Relaxed point defects in Sr3Ga3Ge2TaO14 (P321)

Each is one defect in a periodic cell, named by the atoms that it adds and removes. Nearby atoms may have rearranged, and its site needn't be the most stable one. Unless it was free, the lattice is the bulk crystal's, which may come from another functional.

Ga in place of one O atom (Ga10Ge6O41Sr9Ta3, charge -2, atomic moments summing to 0.6 μB), loosely relaxed in r2SCAN:
69
Lattice="8.3958 0 -5.1176 -4.1979 7.271 -5.1176 4.1979 7.271 5.1176" pbc="T T T"
Ga 5.186 5.478 -7.654
Ga 2.106 7.399 -7.581
Ga 5.413 8.994 -7.535
Ga 3.212 9.524 -6.89
O 4.88 3.856 -6.778
O 6.982 9.441 -6.617
O 2.949 6.212 -6.319
O 5.62 6.639 -6.313
Ta 4.043 7.54 -5.32
Sr 6.605 3.078 -5.114
Sr 2.414 4.219 -5.051
Sr 7.729 7.174 -5.069
Ta -4.161 7.272 -5.102
Sr 6.512 11.48 -5.061
Sr -0.614 7.182 -5.025
Sr 2.013 10.79 -4.641
O 6.922 0.77 -4.189
O 4.215 2.619 -4.171
O 8.49 9.637 -4.153
O 5.551 8.118 -4.112
O -0.129 9.58 -4.118
O 2.726 8.319 -4.035
O 8.291 12.892 -4.012
O -2.75 7.908 -3.937
O 3.86 5.983 -3.748
O 0.386 3.282 -3.577
O -1.622 5.129 -3.499
O 6.794 5.123 -3.54
O 1.044 5.968 -3.51
O 9.3 5.99 -3.488
O 4.584 10.67 -3.462
O 9.358 3.38 -3.402
O 2.699 12.72 -3.353
O 5.434 13.258 -3.427
Ge -0.047 4.793 -2.739
Ga 2.302 7.105 -2.688
Ge 8.317 4.648 -2.58
Ga 5.222 5.474 -2.604
Ga 10.448 7.091 -2.566
Ga 5.188 9.121 -2.624
Ge 4.241 12.22 -2.633
Ge 4.087 2.47 -2.435
Ge 0.113 9.549 -2.388
Ge 8.428 9.647 -2.421
O 4.557 0.816 -1.976
O 1.002 11.025 -1.878
O 2.429 2.55 -1.797
O 1.03 8.2 -1.705
O 6.779 9.573 -1.735
O 4.744 3.917 -1.608
O 9.375 8.345 -1.638
O -0.208 1.567 -1.202
O 5.729 6.596 -1.21
O 4.035 8.779 -1.245
O 1.555 14.01 -1.191
O 2.921 6.296 -1.145
O -0.05 4.777 -1.007
O 8.627 5.216 -0.934
O 4.243 12.096 -0.904
Sr 2.372 4.219 0.016
Ta 4.252 7.201 -0.032
Sr 2.472 10.267 0.037
Sr 7.866 7.305 0.166
O 4.264 5.526 1.055
O 5.663 7.985 1.137
O 2.946 8.04 1.22
Ga 5.142 9.055 2.521
Ga 5.164 5.562 2.669
O 3.216 6.142 3.671

Ga in place of one Sr atom (Ga10Ge6O42Sr8Ta3, charge +1), loosely relaxed in r2SCAN:
69
Lattice="8.3958 0 -5.1176 -4.1979 7.271 -5.1176 4.1979 7.271 5.1176" pbc="T T T"
Ga 5.291 8.949 -7.735
Ga 2.164 7.317 -7.575
Ga 4.985 5.473 -7.548
O 6.79 9.448 -6.758
O 4.867 3.816 -6.721
O 1.06 8.459 -6.649
O 3.128 6.175 -6.469
O 4.031 8.783 -6.373
O 5.729 6.625 -6.312
Sr 6.666 3.05 -5.074
Sr 2.548 4.062 -5.094
Sr 7.816 7.243 -5.115
Ta 4.261 7.283 -5.1
Sr 2.364 10.334 -5.116
Sr 6.61 11.394 -5.088
Ga -1.164 6.406 -4.845
O 4.311 2.358 -4.105
O 8.394 9.61 -4.089
O 0.052 9.943 -4.117
O 4.078 5.659 -3.966
O -2.5 7.765 -4.015
O 2.848 8.116 -4.021
O 8.25 12.909 -4.005
O 5.646 8.024 -3.947
O 7.298 0.904 -3.843
O 0.549 3.438 -3.553
O 9.016 3.259 -3.522
O 6.858 5.048 -3.488
O -1.742 5.056 -3.526
O 9.448 6.01 -3.505
O 0.513 6.353 -3.544
O 2.591 12.318 -3.415
O 5.142 13.521 -3.405
O 4.953 10.79 -3.198
Ge 8.445 4.757 -2.717
Ge -0.123 4.855 -2.724
Ga 5.269 5.42 -2.579
Ga 1.966 7.298 -2.648
Ge 4.168 12.274 -2.601
Ga 5.293 9.095 -2.477
Ga 0.984 12.726 -2.509
Ge 4.235 2.378 -2.359
Ge 8.461 9.582 -2.359
Ge -0.027 9.743 -2.415
O 2.569 2.378 -1.768
O 4.841 3.902 -1.629
O 9.453 8.306 -1.604
O 0.99 8.495 -1.634
O 6.885 9.358 -1.549
O 0.545 11.204 -1.542
O 2.822 6.375 -1.287
O 5.621 6.65 -1.259
O -0.091 1.544 -1.203
O 4.019 8.903 -1.185
O 1.65 13.805 -1.07
O -0.037 4.821 -1.008
O 8.46 4.803 -0.979
O 4.046 12.404 -0.828
Ta 4.161 7.255 -0.067
Sr 2.442 4.156 -0.027
Sr 7.734 7.245 0.009
Sr 2.298 10.256 -0.006
Ta 0.032 14.529 -0.009
O 5.616 7.955 1.133
O 4.06 5.716 1.165
O 2.89 8.194 1.164
Ga 2.175 7.188 2.513
Ga 5.227 9.126 2.48
O 3.142 6.27 3.797

Ga in place of one Sr atom (Ga10Ge6O42Sr8Ta3, charge -1), relaxed in r2SCAN:
69
Lattice="8.3958 0 -5.1176 -4.1979 7.271 -5.1176 4.1979 7.271 5.1176" pbc="T T T"
Ga 5.236 5.478 -7.674
Ga 5.249 9.05 -7.672
Ga 2.09 7.283 -7.638
O 4.845 3.887 -6.751
O 6.814 9.475 -6.759
O 1.077 8.534 -6.74
O 2.936 6.31 -6.321
O 5.675 6.605 -6.29
O 4.053 8.845 -6.296
Ga -0.746 6.965 -5.174
Sr 6.612 3.061 -5.102
Sr 2.385 4.166 -5.066
Sr 7.783 7.248 -5.126
Ta 4.205 7.255 -5.116
Sr 2.377 10.324 -5.134
Sr 6.622 11.414 -5.119
Ta 8.408 14.504 -5.094
O 4.216 2.412 -4.126
O 8.385 9.651 -4.123
O 0.065 9.983 -4.111
O 7.086 0.893 -3.932
O 4.053 5.667 -3.935
O -2.778 7.839 -3.871
O 5.675 7.894 -3.912
O 2.94 8.195 -3.903
O 8.219 12.895 -3.927
O 0.484 3.275 -3.518
O 9.003 3.334 -3.493
O -1.6 5.041 -3.479
O 6.816 5.055 -3.492
O 1.138 5.918 -3.477
O 9.395 6.091 -3.497
O 4.825 10.617 -3.505
O 2.587 12.284 -3.48
O 5.139 13.397 -3.437
Ge -0.004 4.796 -2.721
Ge 8.405 4.828 -2.716
Ge 4.181 12.084 -2.707
Ga 5.253 5.491 -2.558
Ga 2.112 7.212 -2.59
Ga 5.239 9.06 -2.557
Ga 1.026 12.684 -2.531
Ge 4.203 2.446 -2.383
Ge 0.013 9.699 -2.418
Ge 8.403 9.675 -2.389
O 2.563 2.383 -1.705
O 0.946 8.36 -1.694
O 4.822 3.947 -1.629
O 9.372 8.382 -1.629
O 6.804 9.486 -1.62
O 0.618 11.15 -1.546
O -0.168 1.54 -1.18
O 2.933 6.34 -1.185
O 11.299 6.29 -1.181
O 5.678 6.632 -1.181
O 4.044 8.858 -1.175
O 1.467 13.85 -1.171
O -0.015 4.821 -0.984
O 8.408 4.838 -0.984
O 4.186 11.974 -0.979
Sr 2.439 4.192 0.012
Ta 4.212 7.274 0.011
Sr 7.784 7.266 0.027
Sr 2.422 10.345 0.036
O 4.013 5.724 1.244
O 5.676 7.911 1.201
O 2.893 8.196 1.19
Ga 2.143 7.237 2.564
Ga 5.23 9.052 2.567

Ga in place of one Ta atom (Ga10Ge6O42Sr9Ta2, charge -2), loosely relaxed in r2SCAN:
69
Lattice="8.3958 0 -5.1176 -4.1979 7.271 -5.1176 4.1979 7.271 5.1176" pbc="T T T"
Ga 5.255 5.637 -7.785
Ga 2.256 7.177 -7.785
Ga 5.09 9.004 -7.786
O 4.876 3.979 -6.795
O 1.01 8.334 -6.796
O 6.716 9.504 -6.796
O 2.888 6.339 -6.254
O 5.664 6.603 -6.254
O 4.048 8.877 -6.255
Sr 6.649 3.063 -5.129
Sr 2.412 4.175 -5.081
Ga -4.194 7.27 -5.113
Sr -0.669 7.256 -5.128
Ta 4.2 7.273 -5.123
Sr 7.776 7.273 -5.082
Sr 2.412 10.368 -5.079
Sr 6.621 11.496 -5.13
O 4.191 2.415 -4.136
O -0.002 9.709 -4.136
O 8.413 9.694 -4.136
O 4.027 5.683 -3.902
O 5.664 7.918 -3.903
O 2.91 8.217 -3.901
O 7.265 1.063 -3.813
O -2.709 7.722 -3.813
O 8.044 13.03 -3.812
O 9.04 3.397 -3.515
O -1.577 5.019 -3.517
O 6.841 5.079 -3.5
O 0.981 6.08 -3.5
O 4.776 10.655 -3.502
O 5.137 13.401 -3.514
O 0.658 3.291 -3.426
O 9.414 6.199 -3.426
O 2.523 12.33 -3.427
Ge 0.01 4.79 -2.722
Ge 8.444 4.887 -2.722
Ge 4.143 12.14 -2.722
Ga 5.265 5.458 -2.574
Ga 2.097 7.255 -2.575
Ga 5.238 9.102 -2.576
Ge 4.243 2.363 -2.4
Ge -0.071 9.688 -2.4
Ge 8.43 9.765 -2.399
O 4.864 3.873 -1.655
O 0.925 8.395 -1.655
O 6.811 9.549 -1.658
O 2.641 2.211 -1.608
O 9.363 8.455 -1.605
O 0.598 11.151 -1.606
O -0.33 1.514 -1.284
O 11.45 6.224 -1.287
O 1.482 14.07 -1.283
O 2.904 6.331 -1.213
O 5.663 6.618 -1.211
O 4.036 8.863 -1.212
O 0.019 4.864 -0.987
O 8.373 4.857 -0.986
O 4.204 12.094 -0.987
Sr 2.436 4.193 -0.019
Ta 4.199 7.271 -0.003
Sr 7.749 7.282 -0.02
Sr 2.418 10.338 -0.022
O 4.055 5.669 1.138
O 5.66 7.945 1.139
O 2.886 8.197 1.139
Ga 5.089 5.534 2.673
Ga 2.25 7.369 2.673
Ga 5.257 8.91 2.672

Ga in place of one Ta atom (Ga10Ge6O42Sr9Ta2, charge -1, atomic moments summing to 0.8 μB), loosely relaxed in r2SCAN:
69
Lattice="8.3958 0 -5.1176 -4.1979 7.271 -5.1176 4.1979 7.271 5.1176" pbc="T T T"
Ga 5.207 5.544 -7.719
Ga 2.257 7.167 -7.73
Ga 5.13 9.128 -7.666
O 4.863 3.946 -6.759
O 1.03 8.33 -6.807
O 6.753 9.491 -6.761
O 2.918 6.31 -6.252
O 5.656 6.628 -6.285
O 4.022 8.883 -6.231
Sr 6.696 3.083 -5.154
Sr -0.683 7.237 -5.157
Sr 2.424 4.165 -5.068
Ta 4.212 7.265 -5.095
Sr 7.771 7.278 -5.089
Sr 2.412 10.375 -5.071
Sr 6.629 11.487 -5.114
O 4.259 2.398 -4.14
O -0.045 9.644 -4.143
O 8.407 9.71 -4.125
O 4.034 5.68 -3.898
O -2.87 7.92 -3.87
O 5.668 7.927 -3.907
O 2.908 8.213 -3.902
O 8.118 13.018 -3.862
O 7.34 1.013 -3.807
O 9.033 3.438 -3.485
O -1.593 5.087 -3.501
O 6.82 5.083 -3.503
O 0.977 6.102 -3.508
O 4.784 10.647 -3.499
O 2.583 12.353 -3.466
O 5.191 13.399 -3.518
O 0.631 3.328 -3.445
O 9.383 6.219 -3.448
Ge -0.003 4.828 -2.725
Ge 8.417 4.927 -2.712
Ge 4.186 12.144 -2.726
Ga 5.255 5.449 -2.551
Ga 2.107 7.255 -2.565
Ga 5.233 9.093 -2.561
Ge 4.248 2.363 -2.404
Ge -0.045 9.674 -2.405
Ge 8.414 9.736 -2.389
O 0.624 11.141 -1.653
O 2.64 2.188 -1.639
O 4.858 3.862 -1.637
O 0.935 8.387 -1.644
O 9.358 8.446 -1.601
O 6.799 9.544 -1.642
O -0.299 1.492 -1.289
O 11.34 6.236 -1.267
O 2.909 6.318 -1.211
O 5.659 6.629 -1.211
O 4.019 8.866 -1.209
O 1.473 13.94 -1.23
O 0.011 4.859 -0.989
O 8.361 4.859 -0.979
O 4.222 12.118 -0.991
Sr 2.427 4.177 -0.02
Ta 4.193 7.273 -0.003
Sr 7.751 7.265 -0.01
Sr 2.408 10.37 -0.006
O 4.066 5.657 1.132
O 5.652 7.947 1.149
O 2.877 8.199 1.13
Ga 5.174 5.501 2.6
Ga 2.21 7.358 2.635
Ga 5.23 8.983 2.62
Ga 4.171 7.177 5.009

Ta in place of one O atom (Ga9Ge6O41Sr9Ta4, charge +1), loosely relaxed in r2SCAN:
69
Lattice="8.3958 0 -5.1176 -4.1979 7.271 -5.1176 4.1979 7.271 5.1176" pbc="T T T"
Ga 2.51 6.943 -7.75
Ga 5.236 5.478 -7.637
Ga 5.476 8.588 -7.38
O 1.183 8.447 -6.938
O 6.948 9.57 -6.758
O 4.712 3.946 -6.735
O 5.662 6.814 -6.448
O 2.877 6.176 -6.108
Ta 3.909 7.679 -5.357
Sr 6.588 3.17 -5.305
Sr -0.471 7.287 -5.143
Sr 7.751 7.319 -5.094
Sr 6.527 11.403 -5.088
Sr 2.407 4.171 -5.002
Sr 2.164 10.649 -4.573
O 4.127 2.427 -4.217
O 5.488 8.163 -4.186
O -0.07 9.627 -4.162
O 8.397 9.796 -4.153
O -2.626 7.975 -4.006
O 2.707 8.313 -3.967
O 7.13 1.113 -3.946
O 8.092 13.186 -3.726
O 8.547 3.291 -3.606
O 6.751 5.447 -3.637
O 3.753 5.909 -3.566
O 0.52 3.347 -3.51
O -1.663 4.997 -3.488
O 0.952 6.071 -3.507
O 5.328 13.365 -3.549
O 4.654 10.696 -3.447
O 2.747 12.735 -3.425
O 9.433 6.01 -3.325
Ge 8.213 4.851 -2.821
Ge -0.05 4.854 -2.725
Ge 4.272 12.239 -2.651
Ga 1.078 1.845 -2.605
Ga 5.219 5.543 -2.589
Ga 2.316 7.032 -2.623
Ga 5.148 9.079 -2.641
Ge 4.248 2.41 -2.491
Ga 10.538 7.264 -2.475
Ge 0.149 9.551 -2.429
Ge 8.345 9.72 -2.419
Ta 7.267 2.23 -2.163
O 5.41 3.692 -1.96
O 1.063 11.014 -1.916
O 2.67 2.342 -1.68
O 1.031 8.214 -1.68
O 6.737 9.448 -1.699
O 9.355 8.453 -1.649
O 4.017 8.663 -1.253
O -0.116 1.623 -1.224
O 8.067 4.177 -1.186
O 11.351 6.347 -1.105
O 5.674 6.46 -1.066
O 1.493 13.849 -1.089
O -0.068 4.844 -0.991
O 2.825 6.165 -1.012
O 4.248 12.152 -0.93
Ta 0.099 0.122 -0.014
Ta 4.144 7.135 0.022
Sr 2.509 10.279 -0.001
Sr 7.71 7.379 0.057
Sr 2.23 4.046 0.217
O 4.088 5.533 1.232
O 5.61 7.874 1.241
O 2.896 8.118 1.219
Ga 5.301 5.531 2.596

Ta in place of one O atom (Ga9Ge6O41Sr9Ta4, charge +3), loosely relaxed in r2SCAN:
69
Lattice="8.3958 0 -5.1176 -4.1979 7.271 -5.1176 4.1979 7.271 5.1176" pbc="T T T"
Ga 2.254 7.027 -7.881
Ga 5.163 5.577 -7.784
Ga 5.699 8.446 -7.442
O 1.386 8.546 -6.929
O 4.504 4.088 -6.794
O 6.978 9.372 -6.558
O 5.588 6.792 -6.365
O 2.804 6.402 -6.206
O 4.14 8.933 -6.146
Sr 6.442 3.175 -5.567
Sr -0.461 7.372 -5.265
Sr 6.485 11.516 -5.239
Sr 2.388 4.14 -5.15
Sr 7.907 7.489 -5.087
Ta 4.067 7.173 -4.998
Sr 2.237 10.416 -4.773
O 4.11 2.337 -4.307
O 8.266 9.871 -4.179
O -0.064 9.715 -4.071
O 7.151 1.222 -3.878
O 4.165 5.59 -3.926
O 2.867 8.168 -3.859
O -2.601 7.379 -3.833
O 5.606 7.787 -3.759
O 7.859 13.248 -3.739
O 5.047 13.447 -3.588
O 4.696 10.66 -3.516
O 2.55 12.42 -3.487
O 0.781 3.484 -3.362
O 9.334 6.044 -3.422
O 0.741 6.293 -3.375
O 9.253 2.676 -3.324
O -1.708 4.694 -3.25
Ge 7.835 5.12 -3.016
Ga 5.609 5.897 -2.726
Ge 4.138 12.171 -2.725
Ge 4.422 2.424 -2.615
Ge -0.048 4.883 -2.628
Ga 10.424 7.292 -2.589
Ga 5.142 9.124 -2.559
Ga 1.247 1.893 -2.543
Ta 7.548 2.671 -2.508
Ga 2.018 7.297 -2.463
Ge 8.264 9.805 -2.454
O 5.673 3.718 -2.336
Ge 0.053 9.823 -2.338
O 2.909 2.298 -1.671
O 9.338 8.563 -1.718
O 1.143 8.647 -1.563
O 6.72 9.444 -1.641
O 0.543 11.367 -1.63
O 8.079 4.311 -1.323
O 1.467 13.928 -1.167
O 2.734 6.317 -1.105
O 11.272 6.566 -1.103
O 4.02 8.835 -1.145
O 0.117 1.775 -1.049
O 5.497 6.463 -0.991
O 4.211 12.184 -0.996
O -0.113 4.947 -0.886
Ta 0.09 0.118 -0.077
Sr 7.612 7.364 -0.059
Ta 4.032 7.256 0.033
Sr 2.394 10.408 -0.038
Sr 2.148 4.158 0.184
O 2.792 8.28 1.199
O 3.801 5.709 1.286
O 5.542 7.812 1.351
Ga 5.179 5.655 2.479

Ta in place of one O atom (Ga9Ge6O41Sr9Ta4, charge +5), loosely relaxed in r2SCAN:
69
Lattice="8.3958 0 -5.1176 -4.1979 7.271 -5.1176 4.1979 7.271 5.1176" pbc="T T T"
Ga 2.383 6.969 -7.877
Ga 5.208 5.452 -7.733
Ga 5.707 8.378 -7.37
O 1.346 8.528 -6.942
O 4.57 3.991 -6.829
O 6.871 9.582 -6.705
O 5.716 6.748 -6.442
O 4.125 8.821 -6.405
O 2.97 6.353 -6.257
Sr 6.448 3.114 -5.566
Sr 2.373 4.167 -5.147
Sr -0.453 7.309 -5.133
Sr 7.924 7.427 -5.053
Sr 6.568 11.519 -5.145
Ta 4.198 7.129 -4.96
Sr 2.283 10.472 -4.505
O 4.137 2.386 -4.222
O 8.324 9.846 -4.203
O -0.004 9.687 -4.084
O 4.293 5.524 -3.963
O 5.671 8.001 -4.027
O -2.641 8.152 -4.025
O 2.947 8.114 -3.928
O 7.177 1.213 -3.796
O 8.09 13.308 -3.771
O 7.927 3.648 -3.73
O 5.238 13.355 -3.619
O 0.584 3.462 -3.48
O -1.608 5.121 -3.5
O 4.653 10.647 -3.468
O 1.039 6.219 -3.431
O 2.664 12.618 -3.439
O 9.454 5.848 -3.257
Ge 7.765 5.354 -2.81
Ge 0.007 4.976 -2.705
Ge 4.228 12.202 -2.69
Ga 5.151 9.065 -2.597
Ga 1.141 1.986 -2.549
Ge 4.244 2.34 -2.511
Ga 10.45 7.233 -2.544
Ge 8.243 9.726 -2.482
Ga 2.217 7.289 -2.407
Ge 0.076 9.725 -2.351
Ta 7.178 2.634 -2.332
Ga 4.831 5.511 -2.202
O 5.373 3.695 -1.977
O 9.312 8.489 -1.738
O 0.771 11.206 -1.659
O 2.745 2.284 -1.601
O 1.048 8.451 -1.569
O 6.696 9.447 -1.646
O 3.144 6.009 -1.353
O 7.899 4.159 -1.303
O 3.871 8.598 -1.332
O -0.077 1.742 -1.2
O 11.314 6.52 -1.083
O 1.499 13.955 -1.138
O -0.061 4.979 -0.971
O 5.706 6.53 -0.995
O 4.279 12.196 -0.966
Ta 0.122 0.184 -0.089
Sr 7.739 7.393 0.017
Sr 2.484 10.371 0.017
Ta 4.22 7.25 0.138
Sr 2.097 4.091 0.29
O 2.738 8.089 1.09
O 5.588 8.031 1.227
O 4.004 5.656 1.252
Ga 5.258 5.548 2.597

Ta in place of one O atom (Ga9Ge6O41Sr9Ta4, charge +7), loosely relaxed in r2SCAN:
69
Lattice="8.3958 0 -5.1176 -4.1979 7.271 -5.1176 4.1979 7.271 5.1176" pbc="T T T"
Ga 2.347 6.961 -7.858
Ga 5.236 5.543 -7.659
Ga 5.611 8.529 -7.396
O 6.407 10.295 -7.134
O 4.629 4.003 -6.853
O 1.298 8.526 -6.944
O 5.737 6.942 -6.444
O 3.996 8.884 -6.38
O 3.015 6.356 -6.273
Sr 6.499 3.162 -5.54
Sr 2.355 4.183 -5.129
Sr -0.453 7.295 -5.075
Ta 4.176 7.164 -4.934
Sr 7.95 7.219 -4.846
Sr 6.762 11.5 -4.766
Sr 2.324 10.448 -4.497
O 4.146 2.36 -4.276
O 8.356 9.726 -4.166
O -0.061 9.807 -4.154
O 4.362 5.521 -4.016
O 5.649 8.038 -4.018
O -2.675 8.199 -4.035
O 2.876 8.1 -3.937
O 7.086 1.244 -3.803
O 8.114 13.377 -3.721
O 8.331 3.393 -3.642
O 5.24 13.316 -3.598
O 0.518 3.466 -3.474
O -1.608 5.221 -3.472
O 1.082 6.189 -3.405
O 4.642 10.629 -3.408
O 2.66 12.604 -3.443
O 9.591 5.856 -3.205
Ge -0.004 4.997 -2.687
Ge 4.207 12.191 -2.651
Ga 1.068 1.959 -2.607
Ge 4.191 2.306 -2.572
Ga 5.123 9.032 -2.531
Ta 7.058 2.589 -2.378
Ge 9.224 4.372 -2.415
Ga 10.579 7.332 -2.442
Ga 2.102 7.399 -2.369
Ge 8.27 9.707 -2.431
Ge -0.078 9.897 -2.432
Ga 4.729 5.514 -2.226
O 5.341 3.705 -2.037
O 2.69 2.243 -1.672
O 0.57 8.409 -1.694
O 9.34 8.483 -1.683
O 6.692 9.475 -1.636
O 0.721 11.234 -1.626
O 3.076 6.035 -1.376
O 3.678 8.604 -1.38
O -0.217 1.609 -1.327
O 7.909 4.213 -1.265
O 5.657 6.663 -1.197
O 1.504 13.945 -1.14
O 11.312 6.407 -1.025
O -0.075 4.933 -0.945
O 4.253 12.218 -0.93
Ta 0.144 0.157 -0.095
Sr 2.253 4.081 -0.009
Sr 7.723 7.302 -0.049
Ta 4.191 7.245 0.095
Sr 2.46 10.425 0.078
O 2.71 8.053 1.066
O 4.06 5.637 1.174
O 5.563 8.032 1.154
Ga 5.263 5.559 2.575

Ta in place of one O atom (Ga9Ge6O41Sr9Ta4, charge -1), loosely relaxed in r2SCAN:
69
Lattice="8.3958 0 -5.1176 -4.1979 7.271 -5.1176 4.1979 7.271 5.1176" pbc="T T T"
Ga 2.114 7.216 -7.743
Ga 5.257 9.084 -7.667
Ga 5.385 5.478 -7.607
O 0.744 8.091 -6.855
O 4.719 3.91 -6.793
O 6.928 9.583 -6.829
O 5.589 7.111 -6.738
O 2.921 6.344 -6.381
O 3.939 9.041 -6.366
O 6.661 5.001 -5.286
Ta 4.174 7.362 -5.274
Sr 6.404 2.687 -5.183
Sr 8.035 7.481 -5.215
Sr 6.628 11.51 -5.193
Sr 2.393 4.191 -5.141
Ta -4.054 7.241 -5.131
Sr -0.574 7.127 -4.969
Sr 2.57 10.445 -5.04
O 8.472 9.715 -4.195
O -2.685 8.195 -4.145
O 0.181 9.469 -4.095
O 4.154 2.42 -4.013
O 3.859 5.861 -4.041
O 5.823 7.955 -3.984
O 8.447 12.94 -3.976
O 7.163 0.818 -3.947
Ta 5.916 5.862 -3.884
O 3.211 8.363 -3.759
O 0.591 3.37 -3.574
O 5.338 13.266 -3.619
O 1.14 6.068 -3.537
O 4.822 10.623 -3.55
O 2.705 12.451 -3.526
O 8.862 3.417 -3.443
O -1.409 5.115 -3.337
Ge 8.248 5.055 -2.801
Ge 4.279 12.126 -2.764
Ga 2.32 7.171 -2.652
Ga 5.128 9.041 -2.629
Ga 1.12 12.746 -2.559
Ge 0.222 4.834 -2.452
Ge 8.335 9.691 -2.466
Ge 0.189 9.63 -2.388
Ge 4.056 2.248 -2.281
Ga 4.732 5.107 -1.915
O 9.329 8.381 -1.713
O 6.747 9.472 -1.704
O 0.875 11.114 -1.686
O 2.431 2.209 -1.601
O 1.2 8.345 -1.646
O -0.265 1.502 -1.277
O 3.123 6.128 -1.279
O 11.456 6.282 -1.268
O 1.587 13.843 -1.179
O 4.609 3.492 -1.11
O 5.715 6.595 -1.116
O 4.082 8.817 -1.134
O 8.57 4.98 -1.045
O 4.279 12.09 -1.036
Sr 7.798 7.185 -0.025
Ta 4.289 7.277 0.068
Sr 2.574 10.449 0.107
Sr 2.422 3.964 0.273
O 4.14 5.605 1.157
O 2.965 8.2 1.199
O 5.702 7.874 1.252
O 1.225 6.035 1.469
Ga 2.162 7.204 2.547
Ga 5.129 9.109 2.505

Ta in place of one O atom (Ga9Ge6O41Sr9Ta4, charge +2, atomic moments summing to 0.7 μB), loosely relaxed in r2SCAN:
69
Lattice="8.3958 0 -5.1176 -4.1979 7.271 -5.1176 4.1979 7.271 5.1176" pbc="T T T"
Ga 2.276 7.043 -7.877
Ga 5.177 5.559 -7.782
Ga 5.617 8.498 -7.448
O 1.402 8.613 -6.949
O 4.543 4.057 -6.791
O 6.983 9.326 -6.569
O 5.612 6.746 -6.37
O 2.777 6.384 -6.211
O 4.138 8.858 -6.201
Sr 6.491 3.129 -5.542
Sr -0.483 7.374 -5.263
Sr 6.468 11.487 -5.27
Sr 2.418 4.144 -5.148
Sr 7.868 7.453 -5.12
Ta 4.07 7.204 -5.046
Sr 2.306 10.393 -4.806
O 4.101 2.34 -4.29
O 8.277 9.828 -4.175
O -0.037 9.707 -4.088
O 7.192 1.141 -3.879
O 4.165 5.608 -3.943
O 2.87 8.165 -3.858
O -2.621 7.417 -3.833
O 5.593 7.819 -3.781
O 7.873 13.167 -3.75
O 9.339 6.087 -3.468
O 4.716 10.67 -3.504
O 2.544 12.394 -3.467
O 5.035 13.472 -3.547
O 0.794 3.475 -3.374
O 0.759 6.288 -3.389
O -1.691 4.718 -3.305
O 9.247 2.778 -3.247
Ge 7.838 5.197 -2.967
Ge -0.04 4.876 -2.654
Ga 5.595 5.933 -2.744
Ge 4.14 12.173 -2.711
Ge 4.398 2.468 -2.596
Ga 10.432 7.291 -2.588
Ga 5.145 9.124 -2.551
Ga 1.24 1.881 -2.543
Ta 7.442 2.79 -2.543
Ga 2.043 7.28 -2.468
Ge 0.049 9.783 -2.352
Ge 8.277 9.784 -2.448
O 5.592 3.811 -2.291
O 2.887 2.295 -1.655
O 9.338 8.538 -1.7
O 1.148 8.621 -1.568
O 6.726 9.443 -1.637
O 0.517 11.329 -1.625
O 8.097 4.441 -1.266
O 1.464 13.901 -1.156
O 0.115 1.742 -1.058
O 2.741 6.316 -1.089
O 11.263 6.529 -1.113
O 4.01 8.843 -1.145
O 5.495 6.509 -1
O 4.202 12.17 -0.982
O -0.103 4.926 -0.915
Ta 0.065 0.092 -0.052
Sr 7.625 7.334 -0.061
Ta 4.047 7.26 0.045
Sr 2.376 10.393 -0.046
Sr 2.12 4.155 0.216
O 2.832 8.304 1.233
O 3.813 5.713 1.293
O 5.565 7.823 1.335
Ga 5.172 5.612 2.509

Ta in place of one O atom (Ga9Ge6O41Sr9Ta4, charge +4, atomic moments summing to 0.8 μB), loosely relaxed in r2SCAN:
69
Lattice="8.3958 0 -5.1176 -4.1979 7.271 -5.1176 4.1979 7.271 5.1176" pbc="T T T"
Ga 2.383 6.987 -7.867
Ga 5.217 5.459 -7.728
Ga 5.666 8.406 -7.388
O 1.297 8.519 -6.953
O 4.624 3.984 -6.814
O 6.862 9.611 -6.755
O 5.742 6.765 -6.457
O 4.112 8.795 -6.397
O 2.958 6.335 -6.258
Sr 6.458 3.102 -5.473
Sr 6.497 11.502 -5.158
Sr 2.385 4.186 -5.125
Sr -0.478 7.306 -5.144
Ta 4.188 7.189 -5
Sr 7.901 7.392 -5.037
Sr 2.315 10.485 -4.525
O 4.086 2.403 -4.203
O 8.314 9.83 -4.194
O 0.026 9.661 -4.104
O 4.309 5.554 -4.008
O 5.663 8 -3.993
O -2.643 8.134 -4.041
O 2.934 8.125 -3.922
O 7.191 1.159 -3.831
O 8.086 13.254 -3.772
O 8.09 3.613 -3.697
O 5.24 13.353 -3.606
O 0.57 3.443 -3.489
O -1.604 5.128 -3.514
O 1.045 6.194 -3.447
O 4.654 10.651 -3.442
O 2.667 12.631 -3.431
O 9.435 5.922 -3.317
Ge 7.796 5.303 -2.788
Ge 0.003 4.96 -2.714
Ge 4.226 12.211 -2.675
Ga 5.161 9.074 -2.566
Ga 1.112 1.962 -2.55
Ge 4.219 2.36 -2.489
Ga 10.455 7.248 -2.539
Ge 8.261 9.735 -2.469
Ga 2.212 7.271 -2.419
Ge 0.086 9.704 -2.37
Ta 7.12 2.679 -2.338
Ga 4.902 5.555 -2.268
O 5.324 3.72 -1.929
O 9.318 8.494 -1.716
O 0.825 11.17 -1.694
O 2.704 2.295 -1.597
O 1.02 8.408 -1.572
O 6.709 9.478 -1.632
O 3.179 6.024 -1.381
O 7.985 4.237 -1.252
O 3.865 8.627 -1.316
O -0.129 1.704 -1.228
O 11.303 6.476 -1.098
O 1.477 13.95 -1.13
O -0.055 4.961 -0.981
O 5.718 6.58 -1.016
O 4.271 12.193 -0.952
Ta 0.075 0.171 -0.063
Sr 7.746 7.39 0.032
Sr 2.48 10.368 0.025
Ta 4.216 7.24 0.123
Sr 2.093 4.087 0.297
O 2.758 8.101 1.098
O 4.015 5.647 1.242
O 5.586 8.017 1.222
Ga 5.255 5.547 2.607
